Relaxed point defects in Cs3Y3HgCd2Se9 (Cmcm)

Each is one defect in a periodic cell, named by the atoms that it adds and removes. Nearby atoms may have rearranged, and its site needn't be the most stable one. Unless it was free, the lattice is the bulk crystal's, which may come from another functional.

One Se vacancy (Cd8Cs12Hg4Se35Y12), relaxed in r2SCAN+rVV10:
71
Lattice="12.7332 0 0 6.3666 -7.9129 11.0753 -25.4663 0 -22.1506" pbc="T T T"
Se -21.201 -0.936 -19.379
Se -16.998 -0.936 -19.379
Se -12.733 -0.931 -19.364
Y -16.988 -0.015 -16.609
Y -12.733 -0.003 -16.602
Y -8.478 -0.015 -16.609
Se -19.1 -1.959 -16.166
Se -14.856 -1.916 -16.098
Se -10.61 -1.916 -16.098
Cs -16.963 -4.091 -13.805
Cs -12.733 -4.068 -13.8
Cs -8.503 -4.091 -13.805
Hg -6.367 -0.862 -13.828
Cd -14.866 -0.674 -13.821
Cd -10.6 -0.674 -13.821
Se -6.367 -1.96 -11.475
Se -10.602 -1.921 -11.536
Se -2.131 -1.921 -11.536
Y -6.367 -7.903 -11.062
Y 0 -0.023 -11.057
Y -8.471 -0.024 -11.043
Y -4.262 -0.024 -11.043
Se -16.96 -6.012 -10.583
Se -12.733 -5.961 -10.613
Se -8.506 -6.012 -10.583
Cs -6.367 -3.912 -8.366
Cd -8.514 -7.247 -8.308
Cd -4.219 -7.247 -8.308
Hg -12.733 -7.089 -8.291
Cs -10.6 -3.853 -8.303
Cs -2.133 -3.853 -8.303
Se 0 -0.957 -8.273
Se -8.451 -0.933 -8.198
Se -4.282 -0.933 -8.198
Se -8.495 -6.003 -6.016
Se -4.238 -6.003 -6.016
Se 0 -5.981 -5.948
Y 0 -0.008 -5.5
Se -2.168 -1.864 -5.034
Se 2.168 -1.864 -5.034
Hg 6.367 -1.158 -3.588
Cs 0 -4.033 -2.769
Se -6.367 -6.977 -2.739
Se -2.097 -7.002 -2.735
Se 2.097 -7.002 -2.735
Cs -4.197 -4.098 -2.668
Cs 4.197 -4.098 -2.668
Cd -2.158 -0.625 -2.735
Cd 2.158 -0.625 -2.735
Se 6.367 -1.868 -0.711
Se 2.117 -1.914 -0.487
Se 10.616 -1.914 -0.487
Y 4.312 -0.029 -0.063
Y 8.421 -0.029 -0.063
Se 0 -5.982 0.444
Se -4.227 -6.031 0.519
Se 4.227 -6.031 0.519
Cs 6.367 -3.805 2.589
Cd 4.238 -7.269 2.791
Cd 8.495 -7.269 2.791
Hg 0 -7.065 2.784
Cs 2.132 -3.806 2.752
Cs 10.602 -3.806 2.752
Se 4.304 -5.929 5.027
Se 8.429 -5.929 5.027
Se 12.733 -5.953 5.121
Y 2.234 -7.721 5.594
Y 10.499 -7.721 5.594
Se 6.367 -6.965 8.312
Se 10.644 -6.969 8.309
Se 14.822 -6.969 8.309
